Relaxed structures from a DFT study of Ag on Ir's site at the 1/2⟨110⟩ edge dislocation in Ir (Fm-3m)

They can include metastable forms and reference structures, such as a clean host or a free molecule. Learned potentials proposed many of the starting structures, and made any amorphous part.

The defect in the dipole's cell (AgIr743), relaxed in PBEsol with the first 502 atoms held:
744
Lattice="42.242 0 0 0.0701 26.5451 2.3458 0 0 9.383" pbc="T T T"
Ir 19.674 1.133 0.743
Ir 2.668 1.22 0.73
Ir 16.853 1.278 0.72
Ir 5.489 1.352 0.706
Ir 8.315 1.439 0.677
Ir 11.181 1.449 0.669
Ir 14.026 1.4 0.69
Ir 28.224 7.383 0.734
Ir 25.526 7.457 0.736
Ir 22.84 7.565 0.741
Ir 41.702 7.654 0.747
Ir 30.897 0.72 0.81
Ir 33.708 0.748 0.805
Ir 28.086 0.762 0.802
Ir 36.507 0.834 0.788
Ir 25.286 0.861 0.784
Ir 22.484 0.992 0.763
Ir 39.303 0.955 0.769
Ir 42.103 1.085 0.75
Ir 20.177 7.7 0.76
Ir 2.107 7.796 0.775
Ir 17.555 7.863 0.803
Ir 4.707 7.96 0.83
Ir 7.276 8.044 0.896
Ir 9.841 8.022 0.949
Ir 12.414 8.031 0.931
Ir 14.977 8.009 0.867
Ir 6.8 3.602 1.431
Ir 9.733 3.622 1.377
Ir 12.665 3.618 1.392
Ir 26.747 3.003 1.547
Ir 23.969 3.109 1.533
Ir 37.836 3.08 1.538
Ir 21.181 3.238 1.515
Ir 40.616 3.198 1.523
Ir 1.162 3.329 1.503
Ir 18.383 3.382 1.49
Ir 3.962 3.468 1.474
Ir 15.565 3.534 1.456
Ir 24.257 9.728 1.515
Ir 21.604 9.854 1.529
Ir 21.813 16.566 1.547
Ir 29.52 2.937 1.554
Ir 32.292 2.931 1.555
Ir 35.063 2.984 1.55
Ir 18.97 10.005 1.554
Ir 3.313 10.1 1.57
Ir 5.931 10.223 1.606
Ir 13.737 10.248 1.623
Ir 16.351 10.158 1.589
Ir 8.541 10.271 1.633
Ir 11.137 10.272 1.638
Ir 19.172 16.71 1.567
Ir 16.514 16.827 1.579
Ir 5.818 16.881 1.584
Ir 8.494 16.936 1.588
Ir 11.169 16.945 1.59
Ir 13.844 16.908 1.586
Ir 8.284 5.759 2.011
Ir 11.192 5.761 1.983
Ir 14.15 5.728 2.069
Ir 17.116 5.632 2.23
Ir 5.264 5.703 2.182
Ir 30.916 5.138 2.314
Ir 25.435 5.249 2.306
Ir 28.178 5.171 2.312
Ir 33.652 5.159 2.313
Ir 36.393 5.227 2.308
Ir 39.138 5.327 2.3
Ir 22.684 5.359 2.296
Ir 41.892 5.447 2.288
Ir 19.923 5.49 2.277
Ir 2.424 5.579 2.26
Ir 22.99 12.017 2.301
Ir 20.355 12.164 2.323
Ir 23.235 18.714 2.306
Ir 20.597 18.867 2.339
Ir 21.048 25.434 2.341
Ir 40.864 25.39 2.347
Ir 1.424 25.523 2.329
Ir 4.221 25.648 2.309
Ir 18.241 25.573 2.321
Ir 7.017 25.749 2.291
Ir 15.44 25.696 2.301
Ir 9.823 25.798 2.282
Ir 12.638 25.779 2.285
Ir 17.726 12.317 2.352
Ir 4.569 12.395 2.368
Ir 15.094 12.433 2.383
Ir 7.204 12.476 2.398
Ir 9.835 12.503 2.415
Ir 12.462 12.49 2.409
Ir 17.926 18.993 2.353
Ir 4.428 19.056 2.357
Ir 7.128 19.131 2.358
Ir 15.235 19.091 2.356
Ir 9.832 19.166 2.358
Ir 12.534 19.152 2.358
Ir 26.69 25.154 2.39
Ir 23.864 25.29 2.364
Ir 6.901 1.404 3.036
Ir 12.611 1.437 3.022
Ir 9.741 1.451 3.015
Ir 26.686 0.806 3.139
Ir 35.109 0.785 3.143
Ir 23.885 0.924 3.119
Ir 37.904 0.892 3.124
Ir 40.702 1.019 3.105
Ir 21.08 1.062 3.099
Ir 1.263 1.153 3.086
Ir 18.266 1.205 3.077
Ir 4.078 1.289 3.065
Ir 15.44 1.345 3.052
Ir 26.874 7.415 3.08
Ir 24.181 7.507 3.083
Ir 21.505 7.63 3.094
Ir 0.788 7.722 3.104
Ir 18.86 7.777 3.123
Ir 3.413 7.877 3.145
Ir 21.742 14.33 3.109
Ir 19.109 14.479 3.132
Ir 16.465 14.604 3.149
Ir 19.435 21.139 3.143
Ir 2.979 21.211 3.135
Ir 5.723 21.307 3.128
Ir 13.938 21.339 3.125
Ir 16.682 21.254 3.132
Ir 8.463 21.368 3.123
Ir 11.2 21.38 3.123
Ir 29.49 0.733 3.153
Ir 32.305 0.725 3.155
Ir 16.264 7.949 3.179
Ir 5.994 8.019 3.209
Ir 13.695 8.034 3.247
Ir 5.849 14.661 3.157
Ir 8.505 14.715 3.168
Ir 11.159 14.723 3.171
Ir 13.813 14.687 3.163
Ir 25.017 20.865 3.222
Ir 22.2 21.005 3.166
Ir 8.557 8.041 3.273
Ir 11.129 8.018 3.297
Ir 8.262 3.624 3.741
Ir 11.193 3.619 3.722
Ir 19.783 3.308 3.849
Ir 2.56 3.398 3.836
Ir 5.374 3.54 3.803
Ir 16.979 3.456 3.82
Ir 14.134 3.597 3.773
Ir 30.906 2.926 3.9
Ir 28.134 2.964 3.897
Ir 33.677 2.951 3.899
Ir 36.449 3.028 3.89
Ir 25.36 3.052 3.886
Ir 39.225 3.137 3.877
Ir 22.576 3.172 3.871
Ir 42.009 3.262 3.859
Ir 25.59 9.676 3.856
Ir 22.928 9.787 3.867
Ir 20.285 9.927 3.886
Ir 2.001 10.024 3.9
Ir 17.659 10.085 3.916
Ir 4.623 10.17 3.934
Ir 23.126 16.487 3.878
Ir 20.495 16.641 3.904
Ir 4.482 16.838 3.927
Ir 17.845 16.773 3.92
Ir 7.156 16.914 3.933
Ir 9.832 16.946 3.935
Ir 12.507 16.933 3.934
Ir 15.18 16.873 3.929
Ir 1.507 23.342 3.911
Ir 20.944 23.258 3.926
Ir 18.154 23.39 3.906
Ir 4.286 23.459 3.897
Ir 7.058 23.548 3.886
Ir 15.374 23.501 3.892
Ir 9.83 23.593 3.882
Ir 12.601 23.575 3.884
Ir 15.043 10.213 3.953
Ir 7.238 10.257 3.968
Ir 9.84 10.274 3.984
Ir 12.435 10.265 3.979
Ir 23.743 23.113 3.952
Ir 9.744 5.763 4.33
Ir 6.777 5.737 4.43
Ir 12.648 5.752 4.35
Ir 15.676 5.691 4.517
Ir 24.061 5.301 4.647
Ir 37.765 5.274 4.65
Ir 21.305 5.423 4.634
Ir 40.514 5.385 4.641
Ir 1.031 5.513 4.623
Ir 3.833 5.646 4.58
Ir 18.526 5.561 4.604
Ir 24.311 11.953 4.638
Ir 5.619 25.703 4.646
Ir 14.04 25.745 4.637
Ir 8.418 25.781 4.63
Ir 11.232 25.798 4.628
Ir 29.547 5.148 4.66
Ir 32.284 5.142 4.66
Ir 26.807 5.205 4.655
Ir 35.022 5.188 4.657
Ir 21.671 12.089 4.657
Ir 19.04 12.241 4.683
Ir 3.253 12.332 4.699
Ir 5.886 12.443 4.729
Ir 16.41 12.382 4.713
Ir 13.778 12.468 4.744
Ir 21.922 18.794 4.672
Ir 19.265 18.933 4.693
Ir 16.582 19.046 4.701
Ir 5.777 19.098 4.703
Ir 13.885 19.127 4.703
Ir 8.48 19.154 4.704
Ir 11.183 19.165 4.704
Ir 25.277 25.217 4.721
Ir 22.454 25.363 4.698
Ir 19.644 25.504 4.677
Ir 42.266 25.457 4.684
Ir 2.823 25.587 4.665
Ir 16.84 25.638 4.656
Ir 8.52 12.495 4.755
Ir 11.148 12.501 4.761
Ir 28.104 25.104 4.752
Ir 19.675 1.132 5.434
Ir 42.103 1.085 5.442
Ir 2.668 1.22 5.422
Ir 16.853 1.279 5.411
Ir 5.489 1.353 5.398
Ir 8.315 1.439 5.369
Ir 11.181 1.449 5.36
Ir 14.027 1.4 5.381
Ir 28.224 7.383 5.425
Ir 25.526 7.457 5.427
Ir 22.84 7.565 5.433
Ir 41.702 7.653 5.439
Ir 23.057 14.252 5.441
Ir 30.897 0.719 5.501
Ir 33.708 0.748 5.496
Ir 28.086 0.762 5.494
Ir 36.507 0.834 5.479
Ir 25.286 0.861 5.475
Ir 22.484 0.992 5.455
Ir 39.303 0.955 5.46
Ir 20.177 7.7 5.451
Ir 2.107 7.796 5.467
Ir 17.555 7.863 5.494
Ir 4.706 7.96 5.521
Ir 20.427 14.406 5.467
Ir 17.789 14.546 5.487
Ir 4.521 14.617 5.497
Ir 7.177 14.694 5.509
Ir 9.832 14.725 5.517
Ir 12.485 14.711 5.514
Ir 15.139 14.652 5.502
Ir 23.603 20.935 5.532
Ir 20.814 21.075 5.497
Ir 18.057 21.2 5.483
Ir 4.352 21.263 5.477
Ir 7.094 21.343 5.471
Ir 15.309 21.3 5.474
Ir 9.832 21.38 5.468
Ir 12.568 21.366 5.469
Ir 7.276 8.044 5.588
Ir 9.841 8.022 5.641
Ir 12.414 8.031 5.622
Ir 14.977 8.009 5.559
Ir 15.564 3.534 6.148
Ir 6.8 3.602 6.122
Ir 9.733 3.622 6.068
Ir 12.665 3.618 6.084
Ir 29.52 2.937 6.245
Ir 32.292 2.931 6.246
Ir 26.747 3.003 6.238
Ir 35.063 2.984 6.241
Ir 23.969 3.109 6.225
Ir 37.836 3.08 6.229
Ir 21.181 3.238 6.207
Ir 40.616 3.198 6.214
Ir 1.162 3.329 6.194
Ir 18.384 3.381 6.181
Ir 3.962 3.468 6.166
Ir 24.257 9.728 6.206
Ir 21.604 9.854 6.221
Ir 18.97 10.005 6.245
Ir 21.813 16.566 6.238
Ir 2.897 23.403 6.249
Ir 16.763 23.449 6.244
Ir 5.673 23.508 6.236
Ir 13.988 23.544 6.232
Ir 8.444 23.577 6.229
Ir 11.215 23.592 6.228
Ir 3.313 10.1 6.262
Ir 5.931 10.223 6.298
Ir 13.737 10.248 6.314
Ir 16.351 10.158 6.28
Ir 8.541 10.271 6.324
Ir 11.137 10.272 6.33
Ir 19.172 16.71 6.259
Ir 16.514 16.827 6.271
Ir 5.818 16.881 6.276
Ir 8.494 16.936 6.28
Ir 11.169 16.945 6.281
Ir 13.844 16.908 6.277
Ir 25.15 23.037 6.315
Ir 22.343 23.187 6.283
Ir 19.548 23.326 6.261
Ir 8.284 5.759 6.702
Ir 11.192 5.761 6.675
Ir 14.15 5.728 6.76
Ir 17.116 5.632 6.922
Ir 5.264 5.703 6.873
Ir 30.916 5.138 7.006
Ir 25.435 5.249 6.998
Ir 28.178 5.17 7.004
Ir 33.652 5.159 7.005
Ir 36.393 5.227 7
Ir 39.138 5.327 6.992
Ir 22.684 5.359 6.987
Ir 41.892 5.447 6.98
Ir 19.923 5.49 6.968
Ir 2.424 5.579 6.952
Ir 22.99 12.017 6.993
Ir 20.355 12.164 7.015
Ir 17.726 12.317 7.043
Ir 23.235 18.714 6.997
Ir 20.597 18.867 7.031
Ir 17.926 18.993 7.044
Ir 4.428 19.056 7.048
Ir 7.128 19.131 7.049
Ir 15.235 19.091 7.048
Ir 9.832 19.166 7.05
Ir 12.534 19.152 7.049
Ir 21.048 25.434 7.033
Ir 40.864 25.39 7.039
Ir 1.424 25.523 7.02
Ir 4.221 25.648 7.001
Ir 18.241 25.573 7.013
Ir 7.017 25.749 6.983
Ir 15.441 25.696 6.992
Ir 9.823 25.798 6.973
Ir 12.638 25.779 6.977
Ir 4.569 12.395 7.059
Ir 15.094 12.433 7.075
Ir 7.204 12.476 7.089
Ir 9.835 12.503 7.106
Ir 12.462 12.49 7.101
Ir 26.691 25.154 7.082
Ir 23.864 25.29 7.055
Ir 15.44 1.345 7.743
Ir 6.901 1.405 7.728
Ir 12.611 1.437 7.714
Ir 9.741 1.451 7.706
Ir 29.49 0.733 7.845
Ir 32.305 0.726 7.846
Ir 26.686 0.806 7.831
Ir 35.109 0.785 7.834
Ir 23.885 0.924 7.811
Ir 37.904 0.892 7.816
Ir 40.702 1.019 7.797
Ir 21.08 1.062 7.791
Ir 1.264 1.153 7.778
Ir 18.266 1.205 7.769
Ir 4.078 1.289 7.756
Ir 26.874 7.415 7.772
Ir 24.181 7.507 7.775
Ir 21.505 7.63 7.786
Ir 0.788 7.722 7.796
Ir 18.86 7.777 7.815
Ir 3.413 7.877 7.837
Ir 21.742 14.33 7.801
Ir 19.109 14.479 7.824
Ir 16.465 14.604 7.841
Ir 5.849 14.661 7.849
Ir 19.435 21.139 7.835
Ir 2.979 21.211 7.827
Ir 5.723 21.307 7.819
Ir 13.938 21.339 7.817
Ir 16.682 21.254 7.824
Ir 8.463 21.368 7.815
Ir 11.2 21.38 7.814
Ir 16.264 7.949 7.87
Ir 5.994 8.019 7.9
Ir 13.695 8.034 7.938
Ir 8.505 14.715 7.86
Ir 11.159 14.723 7.863
Ir 13.813 14.687 7.855
Ir 25.017 20.865 7.913
Ir 22.2 21.005 7.857
Ir 8.558 8.041 7.964
Ir 11.129 8.018 7.988
Ir 8.262 3.625 8.433
Ir 11.194 3.619 8.413
Ir 19.783 3.308 8.541
Ir 2.56 3.398 8.527
Ir 5.374 3.54 8.494
Ir 16.979 3.456 8.511
Ir 14.134 3.597 8.465
Ir 25.59 9.676 8.547
Ir 30.906 2.926 8.592
Ir 28.134 2.964 8.589
Ir 33.677 2.951 8.591
Ir 36.449 3.028 8.582
Ir 25.359 3.052 8.578
Ir 39.225 3.137 8.568
Ir 22.576 3.172 8.562
Ir 42.009 3.262 8.551
Ir 22.928 9.787 8.558
Ir 20.285 9.927 8.577
Ir 2.001 10.024 8.591
Ir 17.659 10.085 8.608
Ir 4.623 10.17 8.625
Ir 15.043 10.213 8.644
Ir 23.126 16.487 8.569
Ir 20.495 16.641 8.596
Ir 4.482 16.838 8.619
Ir 17.845 16.773 8.612
Ir 7.156 16.914 8.624
Ir 9.832 16.946 8.627
Ir 12.507 16.933 8.625
Ir 15.18 16.873 8.62
Ir 23.743 23.113 8.644
Ir 1.507 23.342 8.603
Ir 20.944 23.258 8.617
Ir 18.154 23.39 8.598
Ir 4.286 23.459 8.588
Ir 7.058 23.548 8.577
Ir 15.374 23.501 8.583
Ir 9.83 23.593 8.574
Ir 12.601 23.575 8.575
Ir 7.238 10.257 8.659
Ir 9.84 10.274 8.675
Ir 12.435 10.265 8.671
Ir 9.744 5.764 9.022
Ir 12.648 5.752 9.041
Ir 6.776 5.737 9.122
Ir 15.676 5.691 9.209
Ir 26.807 5.205 9.347
Ir 35.022 5.188 9.348
Ir 24.061 5.301 9.339
Ir 37.765 5.274 9.342
Ir 21.305 5.423 9.326
Ir 40.515 5.385 9.332
Ir 1.031 5.513 9.315
Ir 3.833 5.646 9.271
Ir 18.526 5.561 9.295
Ir 24.311 11.953 9.33
Ir 21.671 12.089 9.349
Ir 16.84 25.638 9.348
Ir 5.619 25.703 9.337
Ir 14.04 25.745 9.329
Ir 8.418 25.781 9.322
Ir 11.232 25.798 9.319
Ir 29.547 5.148 9.351
Ir 32.284 5.142 9.352
Ir 19.04 12.241 9.374
Ir 3.253 12.332 9.39
Ir 5.886 12.443 9.421
Ir 16.41 12.382 9.404
Ir 8.52 12.495 9.446
Ir 13.777 12.468 9.436
Ir 21.922 18.794 9.363
Ir 19.265 18.933 9.385
Ir 16.582 19.046 9.392
Ir 5.777 19.098 9.395
Ir 13.885 19.127 9.395
Ir 8.48 19.154 9.395
Ir 11.183 19.165 9.395
Ir 28.104 25.105 9.444
Ir 25.277 25.217 9.413
Ir 22.454 25.363 9.389
Ir 19.644 25.504 9.369
Ir 42.266 25.457 9.375
Ir 2.823 25.587 9.356
Ir 11.148 12.501 9.452
Ir 23.057 14.252 10.132
Ir 20.427 14.406 10.159
Ir 17.789 14.546 10.179
Ir 4.521 14.617 10.188
Ir 7.177 14.694 10.201
Ir 9.832 14.725 10.209
Ir 12.485 14.711 10.206
Ir 15.139 14.652 10.194
Ir 23.603 20.935 10.224
Ir 20.814 21.075 10.189
Ir 18.057 21.2 10.175
Ir 4.352 21.263 10.168
Ir 7.094 21.343 10.162
Ir 15.309 21.3 10.166
Ir 9.832 21.38 10.16
Ir 12.568 21.366 10.161
Ir 2.897 23.403 10.941
Ir 16.763 23.449 10.936
Ir 5.673 23.508 10.928
Ir 13.988 23.544 10.924
Ir 8.444 23.577 10.92
Ir 11.215 23.592 10.92
Ir 25.15 23.037 11.006
Ir 22.343 23.187 10.975
Ir 19.548 23.326 10.952
Ir 30.925 7.352 0.732
Ir 33.629 7.371 0.734
Ir 36.332 7.433 0.734
Ir 39.027 7.531 0.736
Ir 26.925 9.634 1.507
Ir 29.597 9.581 1.503
Ir 32.272 9.572 1.502
Ir 34.949 9.613 1.505
Ir 37.623 9.692 1.512
Ir 40.284 9.812 1.523
Ir 0.686 9.95 1.541
Ir 27.059 16.293 1.477
Ir 29.659 16.253 1.455
Ir 32.236 16.252 1.453
Ag 34.864 16.263 1.473
Ir 24.435 16.409 1.514
Ir 37.496 16.378 1.514
Ir 40.098 16.52 1.541
Ir 0.487 16.663 1.564
Ir 3.151 16.787 1.577
Ir 30.959 18.5 2.136
Ir 25.825 18.546 2.245
Ir 28.39 18.486 2.178
Ir 33.538 18.54 2.158
Ir 36.094 18.55 2.247
Ir 28.289 11.823 2.272
Ir 30.943 11.796 2.266
Ir 33.596 11.805 2.271
Ir 25.635 11.898 2.285
Ir 36.254 11.864 2.283
Ir 38.904 11.979 2.297
Ir 41.545 12.114 2.315
Ir 1.937 12.261 2.339
Ir 38.685 18.669 2.297
Ir 41.316 18.823 2.337
Ir 1.739 18.949 2.352
Ir 29.521 25.08 2.417
Ir 32.389 25.075 2.422
Ir 35.229 25.13 2.394
Ir 38.051 25.252 2.368
Ir 29.637 14.026 3.025
Ir 32.271 14.03 3.016
Ir 27.005 14.073 3.048
Ir 29.575 7.362 3.079
Ir 32.277 7.356 3.079
Ir 34.981 7.397 3.079
Ir 37.68 7.479 3.081
Ir 40.367 7.589 3.086
Ir 34.896 14.011 3.072
Ir 37.522 14.149 3.068
Ir 24.372 14.179 3.079
Ir 40.162 14.282 3.102
Ir 0.554 14.429 3.126
Ir 3.197 14.561 3.143
Ir 0.227 21.094 3.146
Ir 36.898 20.834 3.224
Ir 39.703 20.965 3.172
Ir 28.018 20.782 3.396
Ir 33.845 20.788 3.428
Ir 30.946 20.757 3.452
Ir 30.935 9.573 3.847
Ir 33.61 9.585 3.85
Ir 33.549 16.248 3.837
Ir 25.745 16.341 3.841
Ir 28.356 16.265 3.812
Ir 30.959 16.251 3.801
Ir 28.261 9.602 3.85
Ir 36.287 9.646 3.854
Ir 38.955 9.751 3.861
Ir 41.608 9.879 3.876
Ir 36.176 16.31 3.868
Ir 38.784 16.446 3.876
Ir 41.416 16.594 3.902
Ir 1.819 16.728 3.917
Ir 40.962 23.215 3.93
Ir 35.341 22.931 3.993
Ir 26.569 22.961 3.988
Ir 38.16 23.073 3.957
Ir 29.488 22.903 4.053
Ir 32.393 22.907 4.061
Ir 29.673 18.496 4.495
Ir 32.247 18.494 4.484
Ir 34.809 18.479 4.536
Ir 29.616 11.803 4.614
Ir 32.269 11.796 4.613
Ir 34.925 11.827 4.625
Ir 26.962 11.855 4.623
Ir 37.58 11.919 4.635
Ir 27.109 18.499 4.557
Ir 24.535 18.625 4.624
Ir 37.385 18.59 4.608
Ir 40.226 12.043 4.651
Ir 0.62 12.187 4.672
Ir 39.992 18.75 4.667
Ir 0.403 18.889 4.692
Ir 3.082 19.006 4.701
Ir 36.641 25.187 4.726
Ir 39.462 25.325 4.703
Ir 30.953 25.075 4.772
Ir 33.819 25.091 4.753
Ir 30.926 7.353 5.425
Ir 33.63 7.371 5.426
Ir 36.332 7.434 5.426
Ir 39.026 7.532 5.428
Ir 28.321 14.042 5.379
Ir 30.949 14.016 5.366
Ir 33.578 14.028 5.382
Ir 25.688 14.118 5.409
Ir 36.213 14.089 5.408
Ir 38.847 14.208 5.432
Ir 41.479 14.356 5.46
Ir 1.875 14.497 5.48
Ir 38.298 20.898 5.541
Ir 41.09 21.03 5.5
Ir 1.604 21.155 5.486
Ir 26.485 20.815 5.642
Ir 35.393 20.792 5.665
Ir 29.5 20.763 5.789
Ir 32.382 20.76 5.792
Ir 32.251 16.246 6.145
Ir 29.655 16.252 6.146
Ir 26.924 9.633 6.198
Ir 29.598 9.581 6.194
Ir 32.272 9.574 6.193
Ir 34.949 9.619 6.194
Ir 37.622 9.697 6.202
Ir 40.283 9.812 6.214
Ir 0.686 9.95 6.232
Ir 27.052 16.293 6.169
Ir 34.859 16.274 6.166
Ir 24.436 16.409 6.205
Ir 37.478 16.37 6.201
Ir 40.101 16.521 6.234
Ir 0.493 16.664 6.255
Ir 3.149 16.787 6.269
Ir 36.756 23.003 6.319
Ir 39.566 23.146 6.287
Ir 0.115 23.28 6.266
Ir 28.011 22.911 6.366
Ir 30.945 22.905 6.411
Ir 33.884 22.899 6.372
Ir 30.96 18.506 6.825
Ir 25.825 18.548 6.937
Ir 28.391 18.483 6.87
Ir 33.53 18.484 6.861
Ir 36.101 18.517 6.919
Ir 28.288 11.823 6.963
Ir 30.941 11.794 6.955
Ir 33.595 11.809 6.964
Ir 25.635 11.898 6.976
Ir 36.253 11.87 6.976
Ir 38.905 11.979 6.986
Ir 41.545 12.113 7.006
Ir 1.937 12.261 7.03
Ir 38.683 18.672 6.992
Ir 41.314 18.822 7.028
Ir 1.74 18.95 7.044
Ir 29.52 25.079 7.11
Ir 32.395 25.072 7.11
Ir 35.228 25.13 7.087
Ir 38.052 25.253 7.058
Ir 29.635 14.024 7.717
Ir 32.262 14.02 7.718
Ir 27.004 14.073 7.739
Ir 34.896 14.057 7.745
Ir 29.574 7.362 7.77
Ir 32.277 7.356 7.77
Ir 34.981 7.397 7.772
Ir 37.682 7.48 7.772
Ir 40.368 7.588 7.777
Ir 37.531 14.143 7.768
Ir 24.372 14.179 7.771
Ir 40.163 14.282 7.794
Ir 0.555 14.428 7.817
Ir 3.197 14.561 7.834
Ir 0.227 21.095 7.837
Ir 36.874 20.831 7.928
Ir 39.702 20.963 7.86
Ir 28.013 20.781 8.084
Ir 30.945 20.759 8.147
Ir 33.868 20.778 8.092
Ir 28.261 9.602 8.542
Ir 30.937 9.578 8.54
Ir 33.611 9.584 8.54
Ir 36.286 9.645 8.544
Ir 30.956 16.248 8.483
Ir 25.744 16.341 8.533
Ir 28.354 16.264 8.499
Ir 33.546 16.261 8.471
Ir 36.172 16.319 8.497
Ir 38.952 9.757 8.555
Ir 41.607 9.878 8.567
Ir 38.782 16.442 8.56
Ir 41.416 16.593 8.589
Ir 1.819 16.728 8.609
Ir 38.165 23.073 8.647
Ir 40.962 23.213 8.621
Ir 29.481 22.902 8.744
Ir 32.413 22.899 8.745
Ir 35.337 22.939 8.687
Ir 26.57 22.962 8.68
Ir 27.109 18.499 9.248
Ir 29.673 18.495 9.186
Ir 32.251 18.478 9.194
Ir 34.808 18.528 9.207
Ir 29.615 11.804 9.305
Ir 32.268 11.793 9.303
Ir 34.925 11.827 9.312
Ir 26.962 11.855 9.315
Ir 37.581 11.918 9.325
Ir 40.227 12.044 9.342
Ir 24.535 18.626 9.316
Ir 37.381 18.572 9.314
Ir 0.62 12.187 9.363
Ir 39.992 18.75 9.358
Ir 0.402 18.888 9.382
Ir 3.081 19.006 9.393
Ir 33.814 25.091 9.448
Ir 36.642 25.187 9.416
Ir 39.459 25.322 9.394
Ir 30.957 25.071 9.458
Ir 28.319 14.042 10.07
Ir 30.949 14.022 10.06
Ir 33.569 13.998 10.061
Ir 25.687 14.12 10.102
Ir 36.223 14.054 10.089
Ir 38.845 14.214 10.127
Ir 41.48 14.356 10.151
Ir 1.875 14.499 10.173
Ir 38.302 20.892 10.225
Ir 41.09 21.029 10.192
Ir 1.603 21.155 10.178
Ir 26.488 20.815 10.335
Ir 35.353 20.8 10.379
Ir 29.496 20.764 10.479
Ir 32.385 20.765 10.474
Ir 36.759 23.002 11.006
Ir 39.566 23.145 10.978
Ir 0.115 23.28 10.957
Ir 28.011 22.912 11.059
Ir 30.947 22.905 11.096
Ir 33.872 22.909 11.073
